Relaxed structures: ZrSeS on WSe2

In the stack, the two sheets are strained by up to about 3% to share a cell.

The stack (S3Se11W4Zr3), relaxed in r2SCAN+rVV10:
21
Lattice="6.54 0 0 -3.27 5.6638 0 0 0 23.7523" pbc="T T F"
Se 0.001 1.888 6.986
Se 3.27 1.888 6.986
Se -1.635 4.719 6.986
Se 1.634 4.72 6.986
W 3.268 0.001 8.666
W -1.635 2.831 8.665
W 1.637 2.833 8.665
W 3.27 5.663 8.665
Se 0.005 1.887 10.342
Se -1.637 4.716 10.349
Se 1.631 4.723 10.346
Se 3.271 1.889 10.351
S 2.491 0.17 13.761
S -0.783 2.059 13.768
S 2.493 3.945 13.764
Zr 0.31 0.169 15.132
Zr 3.58 2.058 15.133
Zr 0.309 3.946 15.133
Se 4.67 0.169 16.737
Se 1.4 2.058 16.737
Se -1.87 3.947 16.738
